Relaxed structures from a DFT study of an N vacancy near the interface of SiO2 on the polar faces of GaN

They can include metastable forms and reference structures, such as a clean host or a free molecule. Learned potentials proposed many of the starting structures, and made any amorphous part.

A periodic cell (Ga158H12N149O146Si66, charge -1), relaxed in HSE06:
531
Lattice="11.0371 11.4701 0 -11.9201 11.4701 0 0.483 -0.349 25.1699" pbc="T T T"
N -9.157 8.871 0.446
N -3.011 7.227 0.525
N 2.323 8.855 0.459
N -3.432 18.725 0.469
N -6.87 11.143 0.633
N 4.602 11.119 0.636
N -2.498 15.651 0.649
N -2.088 4.204 0.714
N 3.255 5.745 0.748
N 0.134 6.496 0.741
N -6.057 8.032 0.709
N 5.426 8.011 0.715
N -5.636 16.373 0.736
N 2.798 17.214 0.719
N -0.302 17.967 0.706
N -0.759 9.58 0.841
N 7.731 10.366 0.848
N 0.594 14.944 0.844
N 5.816 16.364 0.757
N -1.188 21.067 0.821
N -1.156 1.209 0.92
N 1.023 3.486 0.868
N -3.756 10.383 0.869
N 1.462 11.937 0.863
N -10.01 11.958 0.863
N -1.599 12.677 0.908
N -4.726 13.434 0.932
N 6.766 13.407 0.915
N -7.771 14.223 1.004
N 3.685 14.193 0.98
Ga -7.392 9.376 1.237
Ga -3.851 16.932 1.192
Ga -1.639 19.233 1.238
Ga -3.457 5.453 1.278
Ga 1.903 7.068 1.291
Ga -1.212 7.752 1.273
Ga -4.272 8.575 1.344
Ga 7.21 8.557 1.333
Ga 4.092 9.346 1.252
Ga -10.43 10.114 1.326
Ga 1.043 10.094 1.332
Ga -0.774 16.221 1.343
Ga 1.457 18.55 1.265
Ga -0.345 4.755 1.383
Ga 5.039 6.196 1.423
Ga -5.153 11.625 1.425
Ga 6.327 11.593 1.406
Ga -8.182 12.388 1.381
Ga 3.288 12.357 1.38
Ga -2.936 13.927 1.435
Ga 2.341 15.474 1.439
Ga 4.568 17.689 1.382
Ga 0.574 1.721 1.516
Ga -2.494 2.45 1.451
Ga 2.78 4.008 1.46
Ga -2.014 10.91 1.506
Ga 9.464 10.904 1.499
Ga 0.131 13.186 1.503
Ga 5.449 14.668 1.538
Ga -6.012 14.723 1.598
N -3.726 17.017 3.119
N -7.376 9.344 3.233
N 4.108 9.299 3.249
N 1.48 18.535 3.244
N -1.624 19.283 3.22
N -0.335 4.736 3.335
N -3.419 5.515 3.265
N -6.483 6.273 3.319
N 1.91 7.047 3.264
N -1.225 7.788 3.256
N 7.193 8.543 3.278
N -4.286 8.565 3.294
N -10.438 10.096 3.283
N 1.029 10.071 3.292
N -0.725 16.205 3.295
N 0.582 1.689 3.432
N -2.527 2.451 3.4
N 2.762 3.986 3.384
N 5.039 6.22 3.365
N -2.058 10.862 3.426
N 9.419 10.856 3.42
N -5.165 11.64 3.38
N 6.313 11.595 3.359
N -8.229 12.394 3.351
N 3.245 12.356 3.352
N 0.147 13.155 3.422
N -2.967 13.926 3.384
N 5.434 14.671 3.448
N 2.347 15.454 3.37
N -6.031 14.757 3.51
Ga 0.126 6.532 3.919
Ga -2.973 7.281 3.946
Ga -6.062 8.069 3.931
Ga -9.12 8.834 3.933
Ga 2.355 8.812 3.947
Ga -2.503 15.732 3.92
Ga 2.784 17.25 3.948
Ga -0.303 18.008 3.886
Ga -3.37 18.758 3.894
Ga -1.16 21.033 3.945
Ga -1.192 1.178 4.031
Ga 0.999 3.486 4.012
Ga -2.107 4.254 3.973
Ga -5.161 5.009 3.987
Ga 3.24 5.768 3.972
Ga 5.432 8.008 3.969
Ga -0.736 9.554 3.956
Ga 7.638 10.312 3.977
Ga -3.846 10.352 3.987
Ga -6.931 11.109 3.98
Ga 4.55 11.062 3.977
Ga 1.47 11.849 3.972
Ga -9.997 11.871 3.978
Ga -1.636 12.663 4.027
Ga 6.75 13.373 4.018
Ga 3.651 14.149 4.01
Ga -7.821 14.189 4.036
Ga 0.577 14.952 3.993
Ga -4.74 13.439 4.059
Ga -5.39 16.553 4.113
N 0.946 3.455 5.939
N -2.134 4.249 5.921
N 3.136 5.752 5.898
N 0.089 6.53 5.888
N -2.996 7.296 5.907
N 5.417 7.904 5.938
N -6.06 8.059 5.901
N -9.126 8.834 5.894
N 2.339 8.822 5.906
N -0.746 9.567 5.908
N 7.614 10.301 5.928
N -3.869 10.369 5.94
N 4.54 11.04 5.938
N -6.944 11.103 5.94
N -10.049 11.844 5.926
N 1.443 11.85 5.922
N 0.57 14.933 5.921
N -2.497 15.711 5.869
N 5.853 16.474 5.932
N 2.791 17.232 5.892
N -0.299 18 5.858
N -3.373 18.794 5.853
N -1.17 21.035 5.895
N 9.82 12.624 5.975
N -1.657 12.651 5.971
N 6.719 13.375 5.952
N -4.828 13.513 5.991
N -7.931 14.135 5.966
N 3.638 14.147 5.957
Ga -3.956 16.964 6.292
Ga -0.359 4.737 6.537
Ga 1.875 7.038 6.516
Ga -1.23 7.803 6.542
Ga -2.079 10.839 6.545
Ga 9.396 10.802 6.538
Ga 8.482 13.92 6.538
Ga -3.018 13.96 6.524
Ga -0.763 16.21 6.511
Ga 1.47 18.51 6.494
Ga -1.64 19.262 6.519
Ga 0.57 1.663 6.569
Ga 2.697 3.986 6.566
Ga -3.441 5.522 6.594
Ga 4.95 5.99 6.644
Ga 7.17 8.499 6.553
Ga -4.307 8.579 6.571
Ga 4.124 9.23 6.58
Ga -7.369 9.323 6.577
Ga 1.009 10.079 6.576
Ga 6.303 11.579 6.567
Ga -5.193 11.68 6.574
Ga 3.208 12.338 6.552
Ga -8.297 12.357 6.568
Ga 0.139 13.15 6.556
Ga 5.412 14.683 6.556
Ga -6.24 14.904 6.637
Ga 2.314 15.459 6.551
Ga 4.539 17.748 6.572
Ga 0.565 21.548 6.572
N 1.899 7.04 8.446
N -3.959 16.96 8.407
N 1.478 18.51 8.423
N 0.582 1.657 8.527
N 2.682 4.002 8.515
N -0.365 4.712 8.481
N -1.238 7.8 8.497
N 7.174 8.545 8.521
N -4.297 8.56 8.537
N -2.059 10.812 8.495
N 9.416 10.798 8.488
N -5.174 11.609 8.529
N 6.308 11.598 8.523
N -8.306 12.36 8.522
N 3.189 12.364 8.503
N 0.152 13.136 8.513
N -3.019 13.92 8.452
N 8.461 13.919 8.465
N 5.389 14.695 8.503
N 2.266 15.477 8.491
N -0.796 16.184 8.454
N 4.535 17.741 8.535
N -1.674 19.255 8.474
N 0.555 21.549 8.549
N -3.465 5.51 8.558
N 4.941 6.271 8.613
N -7.365 9.313 8.554
N 4.109 9.303 8.555
N 1.001 10.087 8.552
N -6.115 14.668 8.585
Ga 0.133 6.517 9.004
Ga 9.804 12.63 9.007
Ga -1.67 12.651 8.997
Ga -2.6 15.711 9.05
Ga -0.296 17.985 8.977
Ga -2.13 4.216 9.127
Ga 2.315 8.787 9.143
Ga -6.949 11.134 9.126
Ga 4.53 11.118 9.111
Ga -4.774 13.417 9.129
Ga 6.706 13.407 9.123
Ga -7.912 14.187 9.088
Ga 3.593 14.191 9.053
Ga -3.445 18.709 9.122
Ga 1.876 20.259 9.133
Ga 0.945 3.45 9.189
Ga 3.176 5.763 9.209
Ga -2.987 7.285 9.197
Ga -6.031 8.024 9.203
Ga 5.442 8.013 9.205
Ga -0.748 9.545 9.201
Ga -3.822 10.346 9.159
Ga 7.656 10.319 9.15
Ga -10.038 11.852 9.228
Ga 1.449 11.862 9.214
Ga 0.514 14.929 9.165
Ga -5.684 16.446 9.233
Ga 5.807 16.451 9.237
Ga 2.76 17.238 9.169
Ga -1.195 20.998 9.191
N -0.233 17.986 10.843
N 0.196 6.514 10.87
N 9.767 12.642 10.884
N -1.704 12.654 10.875
N 3.528 14.223 10.938
N -7.974 14.221 10.973
N -2.596 15.684 11.007
N -2.15 4.199 11.066
N 3.187 5.753 11.136
N 2.353 8.796 11.093
N -3.755 10.367 11.11
N 7.722 10.356 11.099
N -6.964 11.145 11.112
N 4.515 11.143 11.098
N -4.81 13.42 11.084
N 6.664 13.417 11.071
N 2.769 17.23 11.095
N -3.437 18.72 11.127
N 1.914 20.262 11.082
N 0.862 3.418 11.212
N -2.991 7.267 11.177
N -6.011 8.047 11.225
N 5.465 8.048 11.235
N -0.705 9.485 11.245
N 0.435 14.898 11.188
N -1.15 20.945 11.236
N -10.016 11.863 11.285
N 1.47 11.873 11.273
N -5.725 16.42 11.26
N 5.757 16.42 11.251
Ga -7.37 9.335 11.459
Ga 4.11 9.333 11.463
Ga -0.403 4.836 11.6
Ga -3.014 13.894 11.632
Ga -0.849 16.307 11.556
Ga -1.602 19.054 11.62
Ga 0.409 1.561 11.692
Ga -1.152 7.597 11.658
Ga -1.957 10.911 11.658
Ga 9.517 10.894 11.658
Ga -5.138 11.629 11.693
Ga 6.339 11.617 11.68
Ga -8.199 12.506 11.739
Ga 3.286 12.509 11.71
Ga -0.024 13.044 11.678
Ga 8.46 13.875 11.651
Ga -6.223 14.583 11.707
Ga 5.26 14.582 11.711
Ga 2.676 3.985 11.811
Ga -3.479 5.445 11.77
Ga 1.863 7 11.793
Ga 2.251 15.462 11.774
Ga -3.923 16.911 11.751
Ga 1.429 18.462 11.768
Ga -4.225 8.622 11.88
Ga 7.256 8.605 11.86
Ga 1.078 10.033 11.916
Ga 0.633 21.49 11.911
Ga 4.892 6.26 11.955
Ga 4.453 17.733 11.952
O -1.311 17.497 13.023
O -0.871 6.029 13.055
O -0.966 11.808 13.161
O 10.5 11.791 13.168
O -7.062 13.515 13.212
O 4.432 13.527 13.198
H 2.651 3.899 13.34
H 1.617 6.969 13.304
H 2.255 15.388 13.304
H 1.213 18.403 13.283
O -5.285 11.322 13.437
O 6.197 11.308 13.424
O -2.956 13.493 13.403
O 8.496 13.465 13.418
O -3.738 16.751 13.541
O -3.312 5.303 13.562
O 7.405 8.946 13.654
O -4.085 8.959 13.671
O -9.993 9.764 13.654
O 1.466 9.78 13.666
O 4.771 6.376 13.787
O 4.337 17.843 13.781
Si -1.891 5.571 14.243
Si -2.095 12.416 14.224
Si 9.373 12.397 14.235
Si -2.321 17.039 14.22
Si -4.408 10.378 14.387
Si 7.067 10.358 14.377
O -2.984 11.144 14.717
O 8.487 11.125 14.731
Si -6.98 13.889 14.809
Si 4.51 13.888 14.801
O 3.136 8.068 14.921
Si -9.095 9.482 14.943
Si 2.371 9.489 14.948
O -5.877 15.097 14.88
O 5.61 15.095 14.889
O 2.706 19.529 14.927
O -1.356 4.247 14.974
O -7.926 10.617 14.97
O 3.54 10.624 14.972
O -1.771 15.731 14.967
Si 3.911 6.665 15.118
Si 3.48 18.126 15.118
O -2.317 18.292 15.248
O 2.799 5.48 15.321
O -1.87 6.817 15.278
O -8.422 14.382 15.347
O 3.06 14.373 15.325
O 2.368 16.94 15.317
O -0.904 1.675 15.449
O -1.339 13.154 15.447
O 0.966 3.494 15.681
O 6.102 10.237 15.689
O -5.364 10.257 15.705
O -6.514 12.665 15.742
O 4.975 12.658 15.727
O 0.536 14.962 15.696
Si -0.599 3.195 15.929
Si 2.474 4.019 15.93
Si -1.033 14.673 15.929
Si 2.047 15.48 15.928
O -4.111 5.822 16.046
Si -6.739 11.074 15.976
Si 4.739 11.069 15.97
O -4.568 17.308 16.017
Si -5.155 15.78 16.159
Si 6.332 15.766 16.175
O 1.521 9.564 16.307
O 1.08 21.033 16.293
Si -2.964 6.927 16.447
Si -3.412 18.404 16.416
O -6.697 6.754 16.533
O 4.768 6.771 16.534
O -3.295 8.502 16.677
O 8.186 8.51 16.651
O 7.457 14.748 16.714
O -4.023 14.771 16.7
O -0.986 9.848 16.862
O -1.426 21.33 16.85
O -6.302 15.907 17.3
O 5.186 15.893 17.316
O -1.134 3.327 17.47
O 2.594 4.118 17.515
Si -2.461 9.634 17.498
Si 0.486 9.575 17.515
Si 9.016 9.64 17.48
O -7.231 10.793 17.489
O 4.253 10.796 17.488
O -1.58 14.805 17.466
O 2.197 15.568 17.511
Si 0.046 21.054 17.501
O -3.365 10.96 17.685
O 8.103 10.961 17.678
Si 5.261 5.926 17.848
O -2.816 17.919 17.839
O -2.364 6.449 17.87
Si 4.83 17.387 17.855
Si -3.109 14.669 18.04
Si -2.66 3.186 18.051
O 0.526 8.149 18.305
O 0.088 19.631 18.297
O -10.574 10.789 18.517
O 0.895 10.776 18.539
O -4.876 6.412 18.689
O 6.595 6.421 18.677
O -3.365 13.285 18.812
O 8.129 13.275 18.829
Si 2.74 4.855 18.923
O 4.057 5.806 18.912
Si 2.31 16.318 18.916
O 3.625 17.271 18.919
O -2.101 9.193 19.02
O 9.375 9.192 18.998
Si -7.037 11.276 19.02
Si 4.441 11.276 19.02
Si -3.908 11.778 18.99
Si 7.568 11.772 18.991
Si -3.789 17.434 19.043
O -3.119 4.346 19.096
Si -3.343 5.953 19.064
O -3.566 15.827 19.087
O 1.455 5.788 19.229
O -5.493 11.715 19.155
O 5.981 11.73 19.154
O 1.021 17.256 19.186
O -7.912 12.619 19.274
O 3.553 12.61 19.278
Si 0.988 7.29 19.603
Si 0.557 18.755 19.58
O 2.91 3.637 19.948
O -7.459 10.039 20.003
O 4.031 10.032 20.002
Si -10.722 11.316 20.048
O 2.462 15.106 19.953
Si 0.758 11.313 20.068
O 2.268 8.036 20.239
O 1.839 19.49 20.227
O 1.669 1.376 20.284
Si 9.44 10.102 20.343
O -3.315 11.089 20.337
O 8.152 11.068 20.332
O 1.212 12.851 20.283
Si -8.777 13.554 20.284
Si 2.691 13.55 20.286
Si -2.045 10.101 20.366
O -3.314 18.099 20.425
O -2.876 6.608 20.455
O -0.774 11.083 20.502
O 10.693 11.111 20.457
O -0.682 18.588 20.631
O -0.253 7.143 20.655
Si -8.61 9.353 20.931
Si 2.879 9.359 20.942
O -9.816 10.422 21.033
O 1.692 10.448 21.053
Si -1.717 7.362 21.301
Si -2.144 18.832 21.272
O -2.019 8.945 21.477
O -2.411 20.42 21.453
O 3.528 13.646 21.661
O -7.942 13.654 21.659
O -6.577 11.513 22.374
O 4.918 11.51 22.364
O -8.226 8.915 22.45
O 3.261 8.909 22.459
O -1.831 6.769 22.826
Si -7.08 12.962 22.819
Si 4.398 12.951 22.812
O -2.272 18.241 22.794
O -5.75 8.982 23.445
O 4.952 4.501 23.511
O 1.162 7.643 23.53
O 5.72 8.968 23.459
O 4.51 15.981 23.495
O -0.846 16.1 23.499
O 0.707 19.137 23.524
O -1.667 2.256 23.625
O -0.411 4.625 23.557
O 2.357 5.034 23.605
O -5.865 13.724 23.572
O -2.074 13.71 23.553
O 5.602 13.729 23.572
O -3.537 15.864 23.613
O 1.916 16.529 23.557
O -3.102 4.426 23.651
O -4.496 6.585 23.674
O 6.991 6.589 23.661
O 0.701 12.634 23.744
O 1.136 1.189 23.751
O 4.282 6.921 23.832
Si 2.335 8.689 23.796
O 8.317 8.681 23.788
Ga -5.863 10.723 23.818
Ga 5.605 10.708 23.816
O 9.911 10.681 23.836
O -4.119 11.242 23.828
O 7.345 11.25 23.835
O 3.846 18.404 23.825
Si 1.882 20.181 23.786
O -3.158 8.655 23.856
O -9.768 10.224 23.876
O 1.705 10.194 23.885
O -1.561 10.655 23.851
Ga 0.349 17.38 23.919
Si -3.381 18.573 23.92
Ga 0.797 5.9 23.957
Si -2.945 7.071 23.958
O 3.27 12.522 23.962
O -8.214 12.558 23.97
Si -2.094 15.241 24.004
Ga -5.293 15.479 23.976
Ga 6.176 15.485 23.976
Ga -0.608 0.913 24.12
Si -1.671 3.79 24.062
Si 3.806 5.386 24.125
Si -5.731 7.579 24.113
Si 5.746 7.56 24.12
Ga -1.048 12.367 24.106
Si 3.36 16.87 24.095
Si -3.028 10.186 24.273
Si 8.449 10.196 24.255
Si 1.898 11.743 24.276
Si -9.581 11.771 24.279
H 1.519 3.085 25.017
H -0.332 9.352 24.996
H 1.094 14.528 24.994
H -0.76 20.847 24.978
H 7.22 13.018 25.061
H -4.307 13.06 25.079
H 4.247 13.85 25.136
H -7.186 13.893 25.161
